Crystal record: Mn2AlGaN (P4/mmm)

Mn2AlGaN was derived from Mn2FeGaN (P4/mmm; itself a constructed crystal) by replacing Fe by Ru, then replacing Ru by Al.

How was it computed?
The geometry is from PBEsol (VASP, 520 eV cutoff) under symmetry constraints. Single-point runs followed with the hybrid HSE06 (VASP).

Computing times, on virtual CPUs of a shared Intel Xeon server
Method | k-points | One run
PBEsol (VASP) | 11×11×10 | not given
r2SCAN-L (VASP) | 11×11×10 | not given
rSCAN (GPAW) | 11×11×10 | 4.6 min on 8 CPUs
HSE06 (VASP) | 6×6×6 | not given
RPA@PBEsol (VASP) | n/a | not given
PBEsol+DMFT (w2dynamics) | 16×16×16 | not given
One run is the wall time to compute the 5-atom cell from scratch, at fixed geometry with those k-points, plus any analysis of its bands, orbitals and charges, which differs between methods. The RPA's time for a cell covers about twenty starts of its program, on the primitive cell and several k-meshes, which count as one run. DMFT's k-points and times are for primitive cells, which can have fewer atoms, and one run covers its bands and all the iterations of its loop.

A machine-learned potential finds that this structure, once disturbed, distorts and gains at least 18 meV per atom. The formation energy's elemental references include antiferromagnetic fcc Mn. The anisotropy is the energy with the spins across an axis, as a mean over such directions, less that with them along it. Here that axis is the crystal's main axis of symmetry. It is the spin-orbit part alone, with no dipolar or shape energy, for a perfectly ordered crystal at 0 K, from the magnetic force theorem on a finer k-mesh than the one listed (in the first method, 17×17×17). In tests on 17 metals, PBEsol gave the measured sign for 16, but came within a factor of two for only 10. Bulk Mn2AlGaN was computed with parallel spins. At its relaxed geometry under PBEsol, the lower of two antiparallel starts ends within 15 meV per magnetic atom, so the true order is left open.

Where are the atoms?
data_Mn2AlGaN
_symmetry_space_group_name_H-M 'P4/mmm'
_symmetry_Int_Tables_number 123
_cell_length_a 3.917
_cell_length_b 3.917
_cell_length_c 3.761
_cell_angle_alpha 90
_cell_angle_beta 90
_cell_angle_gamma 90
loop_
_atom_site_label
_atom_site_fract_x
_atom_site_fract_y
_atom_site_fract_z
N1 0 0 0.5
Mn1 0 0.5 0.5
Al1 0 0 0
Ga1 0.5 0.5 0

What does the calculation predict?
Formation energy (eV/atom): PBEsol gives −0.226
Spin moment per atom (μB): PBEsol gives 0.92, HSE06 gives 1.46
Volume per atom (Å³): PBEsol gives 11.54
Magnetocrystalline anisotropy (positive for an easy axis), in meV/atom: PBEsol gives 0.163

It has no band gap in PBEsol, and the states at the Fermi level are mainly Mn d. The machine-learned potential MACE-MPA-0 disagrees on the formation energy, giving −0.359 eV/atom. Dynamical mean-field theory (PBEsol+DMFT in w2dynamics; U = 6.8 eV and J = 0.76 eV on Mn d; a static U of 6 eV on N p) describes the paramagnet at 600 K. Such results depend on U and J, and some true Mott insulators stay metals. The paramagnet is a bad metal, in which d electrons of Mn scatter too strongly to form quasiparticles, so it has no mass enhancement. It has unscreened d moments of up to 2.3 μB.

What is known of its stability?
At 0 K, PBEsol finds it unstable, with imaginary vibration at the zone centre (down to 151i cm⁻¹). The RPA's numerical error is about 5 meV per atom in a crystal with a clear gap and 15 in one without (40 in a magnetic metal), or at times three times that, so it doesn't resolve smaller differences. Its formation energies count from magnetic elements whose own energies can be 0.1 to 0.2 eV per atom off. In RPA@PBEsol (VASP), at the PBEsol geometry and so with some strain energy, this crystal's formation energy from the elements is −0.158 eV/atom.